Relaxed surfaces of SnSe2 (P-3m1)

Miller indices refer to the conventional cell with roughly a = 3.8 Å, c = 6.8 Å. A slab's termination, or an adsorbate's site, needn't be the most stable one. Unless it was free, the lattice is the bulk crystal's, which may come from another functional.

A (0001) slab (4 Se and 2 Sn atoms), relaxed in r2SCAN:
6
Lattice="3.8405 0 0 -1.9202 3.3259 0 0 0 23.9559" pbc="T T F"
Se 1.92 1.109 7.148
Sn 0 0 8.718
Se 0 2.217 10.29
Se 1.92 1.109 13.665
Sn 0 0 15.238
Se 0 2.217 16.808
